Relaxed structures: R3m GeTe(11-20) on Ia-3 Lu2O3(110)

6 cells of GeTe(11-20) on 2 of Lu2O3(110), with [0001] along [001]; the film is strained by +0.1% and −4.8% in the plane and +1.5% along its normal. The learned potential PET-MAD placed the film on the substrate, for up to three pairs of terminations. DFT then relaxed up to 6 Å on each side of the interface, with the rest of the substrate held and the rest of the film rigid, and the same atoms of each slab alone.

The strained slab of R3m GeTe(11-20) alone (66 Ge and 66 Te atoms), relaxed in r2SCAN+rVV10:
132
Lattice="5.9118 8.3605 0 -11.8235 8.3605 0 0 0 34.56" pbc="T T F"
Te -3.542 4.124 6.674
Te 2.37 4.124 6.674
Te -9.453 8.304 6.674
Te -3.542 8.304 6.674
Te 2.37 8.304 6.674
Te -3.541 12.484 6.674
Ge -0.855 4.13 6.952
Ge -6.767 8.31 6.952
Ge -0.855 8.31 6.952
Ge 5.056 8.31 6.952
Ge -6.767 12.491 6.952
Ge -0.855 12.491 6.952
Ge -3.68 6.16 8.563
Ge 2.232 6.16 8.563
Ge -9.592 10.34 8.563
Ge -3.68 10.34 8.563
Ge 2.232 10.34 8.563
Ge -3.68 14.52 8.563
Te -0.615 2.062 8.79
Te -6.527 6.242 8.79
Te -0.615 6.242 8.79
Te -6.527 10.422 8.79
Te -0.615 10.422 8.79
Te -6.527 14.602 8.79
Te -3.572 4.088 10.957
Te 2.34 4.088 10.957
Te -9.484 8.268 10.957
Te -3.572 8.268 10.957
Te 2.34 8.268 10.957
Te -3.572 12.448 10.957
Ge -0.88 3.997 11.082
Ge -6.792 8.177 11.082
Ge -0.88 8.177 11.082
Ge 5.032 8.177 11.082
Ge -6.792 12.357 11.082
Ge -0.88 12.357 11.082
Te -0.615 2.01 13.038
Ge -3.731 5.973 13.034
Ge 2.181 5.973 13.034
Te -6.527 6.19 13.038
Te -0.615 6.19 13.038
Ge -9.642 10.153 13.034
Ge -3.731 10.153 13.034
Ge 2.181 10.153 13.034
Te -6.527 10.37 13.038
Te -0.615 10.37 13.038
Ge -3.73 14.333 13.034
Te -6.527 14.55 13.038
Ge -0.775 3.883 15.154
Te -3.571 4.1 15.158
Te 2.341 4.1 15.158
Ge -6.686 8.063 15.154
Ge -0.775 8.063 15.154
Ge 5.137 8.063 15.154
Te -9.483 8.28 15.158
Te -3.571 8.28 15.158
Te 2.341 8.28 15.158
Ge -6.686 12.243 15.154
Ge -0.775 12.243 15.154
Te -3.571 12.46 15.158
Te -0.615 2.01 17.277
Ge -3.731 5.973 17.274
Ge 2.181 5.973 17.274
Te -6.527 6.19 17.277
Te -0.615 6.19 17.277
Ge -9.642 10.153 17.274
Ge -3.731 10.153 17.274
Ge 2.181 10.153 17.274
Te -6.527 10.37 17.277
Te -0.615 10.37 17.277
Ge -3.73 14.333 17.274
Te -6.527 14.55 17.277
Ge -0.775 3.883 19.393
Te -3.571 4.1 19.397
Te 2.341 4.1 19.397
Ge -6.686 8.063 19.393
Ge -0.775 8.063 19.393
Ge 5.137 8.063 19.393
Te -9.483 8.28 19.397
Te -3.571 8.28 19.397
Te 2.341 8.28 19.397
Ge -6.686 12.243 19.393
Ge -0.775 12.243 19.393
Te -3.571 12.46 19.397
Te -0.615 2.01 21.517
Ge -3.731 5.973 21.513
Ge 2.181 5.973 21.513
Te -6.527 6.19 21.517
Te -0.615 6.19 21.517
Ge -9.642 10.153 21.513
Ge -3.731 10.153 21.513
Ge 2.181 10.153 21.513
Te -6.527 10.37 21.517
Te -0.615 10.37 21.517
Ge -3.73 14.333 21.513
Te -6.527 14.55 21.517
Ge -0.858 3.991 23.486
Ge -6.769 8.171 23.486
Ge -0.858 8.171 23.486
Ge 5.054 8.171 23.486
Ge -6.769 12.351 23.486
Ge -0.858 12.351 23.486
Te -3.575 4.084 23.581
Te 2.337 4.084 23.581
Te -9.486 8.264 23.581
Te -3.575 8.264 23.581
Te 2.337 8.264 23.581
Te -3.575 12.444 23.581
Te -0.608 2.04 25.748
Te -6.52 6.22 25.748
Te -0.608 6.22 25.748
Te -6.52 10.401 25.748
Te -0.608 10.401 25.748
Te -6.52 14.581 25.748
Ge -3.676 6.141 25.986
Ge 2.236 6.141 25.986
Ge -9.588 10.322 25.986
Ge -3.676 10.322 25.986
Ge 2.236 10.322 25.986
Ge -3.676 14.502 25.986
Ge -0.832 4.102 27.597
Ge -6.744 8.282 27.597
Ge -0.832 8.282 27.597
Ge 5.08 8.282 27.597
Ge -6.744 12.462 27.597
Ge -0.832 12.462 27.597
Te -3.542 4.11 27.89
Te 2.37 4.11 27.89
Te -9.453 8.29 27.89
Te -3.542 8.29 27.89
Te 2.37 8.29 27.89
Te -3.542 12.47 27.89

The interface (66 Ge, 80 Lu, 120 O and 66 Te atoms), relaxed in r2SCAN+rVV10:
332
Lattice="5.9118 8.3605 0 -11.8235 8.3605 0 0 0 53.76" pbc="T T F"
O 0.826 4.126 6.589
O -2.13 12.486 6.589
O -8.106 10.649 6.673
O 0.762 10.649 6.673
O -2.43 5.718 6.812
O -6.493 6.754 6.83
O 2.374 6.754 6.83
Lu -7.642 8.573 6.82
Lu 1.225 8.573 6.82
O -5.386 14.079 6.812
Lu 1.488 2.146 6.994
Lu -4.407 6.322 7.03
Lu 4.46 6.322 7.03
Lu -1.467 10.507 6.994
O -0.664 1.874 7.181
Lu -1.201 4.028 7.172
O -9.637 8.367 7.213
O -0.769 8.367 7.213
O -3.62 10.235 7.181
Lu -4.157 12.388 7.172
Lu -7.2 5.172 8.261
Lu 1.668 5.172 8.261
O -3.788 7.588 8.543
O 5.08 7.588 8.543
O -4.957 5.049 8.572
Lu -1.661 7.018 8.591
O -6.746 9.131 8.601
O 2.121 9.131 8.601
O -7.913 13.41 8.572
Lu -4.617 15.379 8.591
Lu -7.57 11.251 8.676
Lu 1.298 11.251 8.676
O -2.498 3.281 8.839
O -0.438 5.22 8.828
O -5.454 11.641 8.839
O -3.393 13.58 8.828
Lu -1.642 1.225 8.935
O 1.997 2.998 8.871
Lu -4.598 9.585 8.935
O -0.959 11.359 8.871
O -9.585 8.261 10.191
O -0.718 8.261 10.191
O -6.9 6.208 10.269
O 1.968 6.208 10.269
Lu -4.64 6.411 10.318
Lu 4.228 6.411 10.318
O -0.435 2.232 10.464
Lu -1.466 4.191 10.535
O -3.391 10.593 10.464
Lu -4.421 12.552 10.535
O -2.509 6.129 10.611
Lu -7.395 8.357 10.55
Lu 1.472 8.357 10.55
O -5.465 14.489 10.611
Lu -10.138 10.319 10.763
Lu -1.271 10.319 10.763
O -7.888 10.516 10.77
O 0.979 10.516 10.77
O -5.194 8.432 10.875
O 3.674 8.432 10.875
Lu -10.15 7.177 12.121
Lu -1.282 7.177 12.121
O -2.507 3.132 12.197
O -4.941 5.407 12.205
O -5.463 11.492 12.197
O -7.896 13.767 12.205
O -0.449 5.082 12.282
O -3.405 13.442 12.282
Lu -1.282 1.322 12.361
O 1.985 3.361 12.44
Lu -7.194 5.503 12.361
Lu 1.674 5.503 12.361
Lu -4.238 9.683 12.361
O -0.971 11.721 12.44
O -8.035 7.595 12.517
O 0.832 7.595 12.517
O -10.991 9.131 12.525
O -2.123 9.131 12.525
Lu -4.63 3.274 12.601
Lu -7.586 11.634 12.601
Lu -1.674 4.319 13.931
O -2.252 6.504 13.936
O -5.079 8.356 13.851
O 3.788 8.356 13.851
Lu -4.63 12.679 13.931
O -5.208 14.865 13.936
O -8.164 10.13 14.086
O 0.703 10.13 14.086
Lu 1.478 2.09 14.171
Lu -4.434 6.27 14.171
Lu 4.434 6.27 14.171
Lu -1.478 10.451 14.171
O -0.704 2.41 14.256
O -3.659 10.771 14.256
O -6.615 6.037 14.406
O 2.252 6.037 14.406
Lu -7.194 8.222 14.411
Lu 1.674 8.222 14.411
O -3.788 4.185 14.491
O -6.744 12.545 14.491
Lu -1.282 0.906 15.741
Lu -4.238 9.267 15.741
O 2.123 3.41 15.817
O -0.832 4.946 15.825
O -0.832 11.77 15.817
O -3.788 13.306 15.825
O -10.852 9.18 15.902
O -1.985 9.18 15.902
Lu -1.674 7.038 15.982
Lu -7.586 11.219 15.982
Lu 1.282 11.219 15.982
Lu -4.63 15.399 15.982
O -3.927 7.134 16.137
O 4.941 7.134 16.137
O -8.419 7.459 16.06
O 0.449 7.459 16.06
O -6.361 9.409 16.145
O 2.507 9.409 16.145
Lu -7.586 5.364 16.221
Lu 1.282 5.364 16.221
O -3.659 4.094 17.472
O -6.615 12.454 17.472
O -0.971 2.046 17.557
Lu 1.282 2.229 17.552
O -3.927 10.406 17.557
Lu -1.674 10.589 17.552
O -6.361 6.411 17.707
O 2.507 6.411 17.707
Lu -1.478 4.18 17.792
Lu -7.39 8.361 17.792
Lu 1.478 8.361 17.792
Lu -4.434 12.541 17.792
O -8.419 10.31 17.877
O 0.449 10.31 17.877
Lu -4.238 6.132 18.032
O -1.985 6.315 18.026
Lu -7.194 14.492 18.032
O -4.941 14.675 18.026
O 0.704 4.267 18.111
O -2.252 12.627 18.111
Lu -4.208 2.997 19.36
O -8.438 7.306 19.432
O 0.431 7.309 19.431
O -1.997 9.565 19.42
Lu -7.198 11.366 19.368
O -6.367 9.256 19.513
O 2.52 9.271 19.519
O -10.832 9.594 19.481
Lu -1.274 1.342 19.604
Lu -7.197 5.507 19.587
Lu 1.694 5.492 19.59
O 4.952 7.565 19.633
Lu -4.254 9.695 19.597
O -3.939 7.542 19.685
O -8.035 13.322 19.727
O -2.091 3.458 19.753
O -5.056 4.963 19.782
Lu -1.687 7.469 19.819
O -5.068 11.775 19.767
Lu -4.654 15.81 19.825
O 0.976 4.114 21.139
O 0.686 10.661 21.115
O -2.134 12.541 21.055
Lu -7.588 8.474 21.175
Lu 1.271 8.489 21.163
O -8.202 10.645 21.163
O -5.242 14.328 21.323
O -2.3 6.028 21.378
Lu -4.479 6.293 21.39
Lu 4.39 6.307 21.441
Lu -10.354 10.398 21.444
Lu -1.489 10.48 21.392
O -6.614 6.562 21.467
O 2.231 6.598 21.46
O -0.693 1.911 21.64
Lu -1.278 4.078 21.7
O -3.637 10.117 21.66
Lu -4.237 12.439 21.694
O -9.71 8.336 21.826
O -0.848 8.382 21.77
Lu 1.745 5.066 22.895
O 5.089 7.74 22.884
O -6.616 9.142 22.904
O -7.953 13.207 22.852
Lu -1.35 13.414 22.937
O -2.635 3.22 23.013
O 2.056 9.135 23.029
O -4.949 5.008 23.137
O -0.311 5.436 23.146
Lu -1.587 7.02 23.13
Lu 1.208 11.127 23.137
Lu -7.461 11.213 23.113
O -5.411 11.548 23.147
Lu -4.746 15.36 23.113
O -0.955 11.382 23.209
O -3.375 13.783 23.243
O -3.8 7.47 23.338
Lu 4.066 9.56 23.287
Lu -4.708 9.569 23.382
O -9.794 11.227 23.584
Ge -4.108 5.93 24.532
Ge -9.802 10.529 25.326
Te -6.553 6.341 25.805
Te -0.611 2.081 25.915
Te -6.481 14.589 25.898
Ge 1.94 6.346 26.016
Te -0.568 10.352 26.029
Te -0.753 6.383 26.135
Te -6.536 10.405 26.102
Ge -3.791 10.421 26.222
Ge -3.752 14.674 26.2
Ge 2.119 10.427 26.285
Te 2.302 4.202 27.683
Ge -0.656 12.533 27.744
Ge 5.263 8.218 27.826
Ge -6.687 12.535 27.855
Ge -0.812 4.097 27.965
Te -3.589 4.156 28.027
Ge -6.682 8.238 27.958
Ge -0.776 8.343 28.02
Te 2.365 8.28 27.98
Te -3.589 8.406 28.007
Te -3.545 12.544 27.954
Te -9.485 8.338 28.075
Te -6.526 10.388 30.146
Te -0.602 2.026 30.152
Ge 2.117 6.098 30.239
Te -6.521 6.179 30.176
Te -0.601 6.176 30.163
Ge -3.787 10.238 30.19
Te -0.609 10.441 30.184
Ge 2.11 10.407 30.199
Te -6.527 14.58 30.154
Ge -3.799 14.569 30.232
Ge -3.813 6.105 30.283
Ge -9.701 10.273 30.253
Ge -0.768 3.907 32.241
Te -3.564 4.124 32.245
Te 2.348 4.124 32.245
Ge -6.679 8.087 32.241
Ge -0.768 8.087 32.241
Ge 5.144 8.087 32.241
Te -9.475 8.304 32.245
Te -3.564 8.304 32.245
Te 2.348 8.304 32.245
Ge -6.679 12.268 32.241
Ge -0.767 12.268 32.241
Te -3.564 12.484 32.245
Te -0.608 2.034 34.365
Ge -3.723 5.997 34.361
Ge 2.188 5.997 34.361
Te -6.519 6.214 34.365
Te -0.608 6.214 34.365
Ge -9.635 10.177 34.361
Ge -3.723 10.177 34.361
Ge 2.188 10.177 34.361
Te -6.519 10.394 34.365
Te -0.608 10.394 34.365
Ge -3.723 14.358 34.361
Te -6.519 14.574 34.365
Ge -0.768 3.907 36.48
Te -3.564 4.124 36.484
Te 2.348 4.124 36.484
Ge -6.679 8.087 36.48
Ge -0.768 8.087 36.48
Ge 5.144 8.087 36.48
Te -9.475 8.304 36.484
Te -3.564 8.304 36.484
Te 2.348 8.304 36.484
Ge -6.679 12.268 36.48
Ge -0.767 12.268 36.48
Te -3.564 12.484 36.484
Te -0.608 2.034 38.604
Ge -3.723 5.997 38.6
Ge 2.188 5.997 38.6
Te -6.519 6.214 38.604
Te -0.608 6.214 38.604
Ge -9.635 10.177 38.6
Ge -3.723 10.177 38.6
Ge 2.188 10.177 38.6
Te -6.519 10.394 38.604
Te -0.608 10.394 38.604
Ge -3.723 14.358 38.6
Te -6.519 14.574 38.604
Ge -0.768 3.907 40.72
Te -3.564 4.124 40.723
Te 2.348 4.124 40.723
Ge -6.679 8.087 40.72
Ge -0.768 8.087 40.72
Ge 5.144 8.087 40.72
Te -9.475 8.304 40.723
Te -3.564 8.304 40.723
Te 2.348 8.304 40.723
Ge -6.679 12.268 40.72
Ge -0.767 12.268 40.72
Te -3.564 12.484 40.723
Ge -3.806 6.105 42.693
Ge 2.106 6.105 42.693
Ge -9.718 10.286 42.693
Ge -3.806 10.286 42.693
Ge 2.106 10.286 42.693
Ge -3.806 14.466 42.693
Te -0.611 2.018 42.788
Te -6.523 6.198 42.788
Te -0.612 6.198 42.788
Te -6.523 10.379 42.788
Te -0.612 10.379 42.788
Te -6.523 14.559 42.788
Te -3.557 4.155 44.955
Te 2.355 4.155 44.955
Te -9.469 8.335 44.955
Te -3.557 8.335 44.955
Te 2.355 8.335 44.955
Te -3.557 12.515 44.955
Ge -0.713 4.076 45.193
Ge -6.625 8.256 45.193
Ge -0.713 8.256 45.193
Ge 5.199 8.256 45.193
Ge -6.625 12.436 45.193
Ge -0.713 12.436 45.193
Ge -3.781 6.216 46.804
Ge 2.131 6.216 46.804
Ge -9.693 10.396 46.804
Ge -3.781 10.396 46.804
Ge 2.131 10.396 46.804
Ge -3.781 14.577 46.804
Te -0.578 2.044 47.097
Te -6.49 6.224 47.097
Te -0.578 6.224 47.097
Te -6.49 10.404 47.097
Te -0.578 10.404 47.097
Te -6.49 14.585 47.097
